Relaxed surfaces of Ta2O5 (C2/c)

Miller indices refer to the conventional cell with roughly a = 12.8 Å, b = 4.9 Å, c = 5.5 Å, beta = 104.3°. A slab's termination, or an adsorbate's site, needn't be the most stable one. Unless it was free, the lattice is the bulk crystal's, which may come from another functional.

A (100) slab (20 O and 8 Ta atoms), relaxed in r2SCAN:
28
Lattice="4.8672 0 0 0 5.5341 0 0 0 26.2267" pbc="T T F"
O 2.33 1.197 7.41
O 2.538 3.964 7.41
O 4.773 1.382 8.226
Ta 1.346 2.677 8.203
O 0.095 4.15 8.226
Ta 3.522 5.444 8.203
O 1.919 2.606 10.003
O 2.948 5.373 10.003
O 0.266 0.764 11.366
O 4.602 3.531 11.366
Ta 1.229 2.282 11.749
Ta 3.639 5.049 11.749
O 2.775 1.316 12.553
O 2.093 4.083 12.553
O 0.341 2.395 13.673
O 4.526 5.162 13.673
Ta 3.662 1.429 14.478
Ta 1.205 4.196 14.478
O 2.168 0.181 14.861
O 2.699 2.948 14.861
O 4.353 1.106 16.224
O 0.515 3.873 16.224
Ta 3.779 1.034 18.024
O 2.339 2.329 18
Ta 1.088 3.801 18.024
O 2.528 5.096 18
O 4.763 2.515 18.816
O 0.104 5.282 18.816

A (111) slab (40 O and 16 Ta atoms), relaxed in r2SCAN:
56
Lattice="6.8562 0 0 -0.4927 7.3535 0 0 0 27.5579" pbc="T T F"
O 2.682 0.767 7.414
O 6.691 0.025 7.542
O 2.689 4.689 7.847
O 0.718 2.884 8.017
Ta 2.6 2.571 8.202
O 4.586 2.64 8.18
Ta 2.449 6.471 8.362
O 5.849 4.983 8.86
Ta 6.062 3.187 9.191
Ta 5.915 6.918 9.186
O 3.944 6.929 9.297
O 1.074 6.404 9.609
O 2.477 2.096 9.921
O 6.752 1.342 10.098
O 0.649 3.828 10.783
O 4.952 3.151 10.88
O 5.881 6.067 11.368
Ta 1.2 1.929 11.606
O 2.931 5.491 11.596
Ta 0.994 5.537 11.673
O 1.618 0.176 11.963
O 4.524 0.702 12.191
Ta 4.573 2.642 12.596
O 2.672 2.717 12.558
Ta 4.368 6.283 12.57
O 6.634 2.099 12.92
O 4.971 4.399 13.442
O 0.697 5.016 13.381
O 5.725 6.883 14.116
O 3.143 6.266 14.177
O 4.555 1.829 14.638
O 1.66 1.211 15
Ta 6.615 1.287 14.961
Ta 6.327 4.998 14.988
O -0.192 3.226 15.367
O 2.714 3.752 15.594
Ta 2.845 5.744 15.885
Ta 3.132 1.999 15.952
O 0.908 5.791 15.962
O 4.814 5.214 16.19
O 6.237 0.777 16.678
O 3.683 0.101 16.775
O 4.436 2.586 17.459
O 1.855 1.832 17.637
O 2.766 4.878 17.949
O -0.105 4.352 18.261
Ta 5.127 0.741 18.367
Ta 4.78 4.363 18.372
O 4.847 6.299 18.698
Ta 1.39 4.811 19.196
O 6.602 1.288 19.378
Ta 1.733 1.357 19.356
O 3.614 1.044 19.541
O 1.15 6.593 19.711
O 4.498 3.904 20.016
O 1.65 3.161 20.143

A (11-1) slab (30 O and 12 Ta atoms), relaxed in r2SCAN:
42
Lattice="6.8562 0 0 2.9626 6.7483 0 0 0 26.3538" pbc="T T F"
O 4.732 5.929 7.084
O 6.385 3.971 8.406
O 3.819 3.611 8.599
Ta 4.986 5.276 8.643
O 1.58 1.968 9.065
O 6.615 6.668 9.194
Ta 3.442 1.971 9.323
O 5.519 1.578 9.501
O 3.441 6.153 9.675
Ta 6.985 2.965 9.913
Ta 8.507 6.345 10.072
O 8.181 4.531 10.183
O 5.613 4.147 10.933
O 3.397 2.196 11.156
O 7.344 2.212 11.678
O 5.238 0.025 11.908
O 5.605 6.576 12.422
O 3.34 4.771 12.565
Ta 5.3 4.763 12.726
Ta 3.699 1.42 12.865
O 7.312 4.422 13.148
O 5.22 2.59 13.206
Ta 8.833 5.592 13.489
Ta 7.232 2.249 13.628
O 2.336 2.241 13.789
O 6.927 0.436 13.932
O 4.331 0.239 14.446
O 5.188 4.8 14.675
O 2.278 4.816 15.198
O 6.918 2.865 15.421
O 4.351 2.481 16.17
Ta 4.025 0.667 16.282
Ta 5.547 4.047 16.441
O 2.234 0.859 16.678
O 7.013 5.434 16.852
Ta 2.234 5.041 17.031
O 5.916 0.344 17.16
O 4.095 5.044 17.289
Ta 7.546 1.736 17.711
O 1.856 3.401 17.755
O 6.147 3.041 17.948
O 0.944 1.083 19.27

A (010) slab (50 O and 20 Ta atoms), relaxed in r2SCAN:
70
Lattice="5.5341 0 0 2.4742 12.449 0 0 0 26.5359" pbc="T T F"
O 2.203 1.894 7.348
O 3.038 10.555 7.348
O 4.567 3.35 7.361
O 6.208 9.099 7.361
O 5.388 6.225 7.686
O 4.151 0 8.305
Ta 3.653 1.871 8.281
Ta 7.123 10.578 8.281
Ta 5.582 4.48 8.501
Ta 5.193 7.969 8.501
O 1.798 4.722 9.201
O 3.443 7.727 9.201
O 5.672 2.568 9.414
O 5.103 9.881 9.414
O 4.463 4.901 9.901
O 6.312 7.548 9.901
O 1.384 0 10.043
O 2.886 2.479 9.992
O 2.355 9.97 9.992
Ta 1.048 1.707 10.811
Ta 2.842 4.432 10.838
Ta 2.399 8.017 10.838
Ta 4.193 10.742 10.811
O 2.621 6.225 11.458
O 1.178 3.692 11.697
O 4.063 8.757 11.697
O 5.068 1.307 11.811
O 5.708 11.142 11.811
O 2.297 1.377 12.358
O 3.93 3.667 12.356
O 6.845 8.782 12.356
O 2.944 11.072 12.358
O 5.388 6.225 12.516
Ta 3.849 1.73 13.264
Ta 5.689 4.494 13.272
Ta 5.086 7.955 13.272
Ta 6.926 10.719 13.264
O 4.151 0 14.02
O 5.608 2.557 14.18
O 1.707 4.848 14.178
O 3.534 7.601 14.178
O 5.167 9.892 14.18
O 4.471 4.918 14.725
O 6.305 7.531 14.725
O 2.826 2.532 14.839
O 2.416 9.917 14.839
O 1.384 0 15.078
Ta 1.162 1.793 15.698
Ta 2.956 4.517 15.724
Ta 2.285 7.932 15.724
Ta 4.079 10.656 15.698
O 1.118 3.746 16.544
O 2.621 6.225 16.493
O 4.123 8.704 16.544
O 5.075 1.323 16.635
O 5.7 11.126 16.635
O 3.866 3.656 17.122
O 6.909 8.793 17.122
O 2.206 1.502 17.335
O 3.035 10.947 17.335
Ta 3.956 1.745 18.035
Ta 6.819 10.705 18.035
O 5.388 6.225 18.23
Ta 5.886 4.354 18.255
Ta 4.89 8.095 18.255
O 4.151 0 18.85
O 4.971 2.875 19.175
O 1.801 4.33 19.188
O 3.44 8.119 19.188
O 5.804 9.574 19.175
